Relaxed crystal structures

LiFe6Ge4 (R-3m), relaxed in r2SCAN:
{"group": "R-3m", "cell": {"a": 5.043, "c": 19.687}, "sites": [["Li", "3a", 0, 0, 0], ["Fe", "18h", 0.1698, 0.8302, 0.2298], ["Ge", "6c", 0, 0, 0.1269], ["Ge", "6c", 0, 0, 0.3328]]}

ScFe6Ge4 (R-3m), relaxed in r2SCAN:
{"group": "R-3m", "cell": {"a": 5.095, "c": 19.978}, "sites": [["Sc", "3a", 0, 0, 0], ["Fe", "18h", 0.171, 0.829, 0.2299], ["Ge", "6c", 0, 0, 0.1306], ["Ge", "6c", 0, 0, 0.333]]}

Fe7Ge (P4/mmm), relaxed in r2SCAN:
{"group": "P4/mmm", "cell": {"a": 2.99, "c": 10.782}, "sites": [["Fe", "2h", 0.5, 0.5, 0.1253], ["Fe", "2g", 0, 0, 0.2464], ["Fe", "2h", 0.5, 0.5, 0.3747], ["Fe", "1b", 0, 0, 0.5], ["Ge", "1a", 0, 0, 0]]}

Fe7Ge (R-3m), relaxed in r2SCAN:
{"group": "R-3m", "cell": {"a": 4.056, "c": 19.972}, "sites": [["Fe", "6c", 0, 0, 0.1226], ["Fe", "6c", 0, 0, 0.2482], ["Fe", "6c", 0, 0, 0.373], ["Fe", "3a", 0, 0, 0], ["Ge", "3b", 0, 0, 0.5]]}
